Relaxed structures: Si0.21875Ge0.78125/Si on Si0.9375Sn0.0625(001)

Each layer is strained to the substrate's lattice, and an alloy is one quasirandom cell.

A superlattice of the two layers (Ge36Si60), relaxed in r2SCAN:
96
Lattice="7.7782 0 0 0 7.7782 0 0 0 33.1439" pbc="T T T"
Si 3.885 0.001 0.732
Ge 0.004 3.891 0.675
Ge 3.886 3.888 0.688
Ge 0.004 7.775 0.721
Si 5.812 0.004 2.086
Ge 1.941 3.911 2.133
Ge 5.839 3.884 2.119
Si 1.966 7.758 2.108
Ge 1.922 1.911 3.522
Ge 5.858 1.904 3.529
Si 1.947 5.866 3.5
Ge 5.83 5.872 3.506
Si 0.005 1.928 4.938
Ge 3.885 1.932 4.944
Ge 3.858 5.848 4.927
Ge 0.03 5.851 4.916
Ge 0.004 3.866 6.33
Ge 0.031 0.024 6.365
Ge 3.858 0.002 6.397
Ge 3.885 3.889 6.361
Si 1.935 0.009 7.793
Ge 5.842 0.005 7.789
Ge 1.94 3.881 7.799
Ge 5.839 3.884 7.794
Ge 1.921 1.908 9.226
Ge 5.833 5.841 9.223
Ge 1.945 5.87 9.196
Ge 5.857 1.936 9.252
Si 0.01 1.929 10.646
Ge 0.006 5.846 10.642
Ge 3.879 1.904 10.671
Ge 3.883 5.874 10.665
Ge 0.012 3.863 12.03
Ge 0.004 0.024 12.086
Si 3.884 0.001 12.113
Ge 3.879 3.888 12.061
Si 5.817 0.009 13.456
Ge 1.936 3.906 13.504
Ge 5.843 3.878 13.469
Si 1.961 7.762 13.48
Ge 1.921 1.911 14.899
Ge 5.857 1.912 14.895
Si 1.942 5.865 14.866
Ge 5.835 5.864 14.86
Si 0 1.929 16.312
Ge 3.889 1.936 16.321
Ge 0.026 5.849 16.286
Ge 3.862 5.843 16.286
Si 0.004 0.019 17.68
Si 0.004 3.871 17.652
Si 3.885 3.896 17.681
Si 3.885 7.772 17.699
Si 1.94 0.003 19.03
Si 1.938 3.887 19.013
Si 5.84 3.893 19.004
Si 5.838 7.776 19.021
Si 1.944 1.948 20.368
Si 5.834 1.948 20.358
Si 1.94 5.831 20.364
Si 5.838 5.831 20.363
Si 3.891 1.947 21.709
Si 7.776 1.946 21.71
Si 0 5.833 21.712
Si 3.889 5.832 21.706
Si 3.89 0 23.053
Si 7.777 0.001 23.055
Si 3.89 3.89 23.055
Si 7.777 3.889 23.057
Si 1.945 0.001 24.4
Si 5.833 0 24.401
Si 1.945 3.889 24.4
Si 5.833 3.89 24.401
Si 1.944 1.946 25.746
Si 5.834 1.946 25.746
Si 1.944 5.833 25.746
Si 5.834 5.833 25.746
Si 0 1.947 27.093
Si 3.889 1.947 27.09
Si -0.001 5.831 27.093
Si 3.89 5.832 27.091
Si 0 0 28.434
Si 3.89 0.001 28.431
Si 0 3.889 28.447
Si 3.89 3.888 28.439
Si 5.832 0.001 29.776
Si 1.949 3.89 29.791
Si 5.829 3.888 29.794
Si 1.946 7.777 29.773
Si 1.951 1.934 31.125
Si 5.827 1.935 31.135
Si 1.952 5.844 31.129
Si 5.827 5.843 31.13
Si 0.006 1.932 32.457
Si 3.884 1.912 32.483
Si 0 5.844 32.451
Si 3.889 5.865 32.483
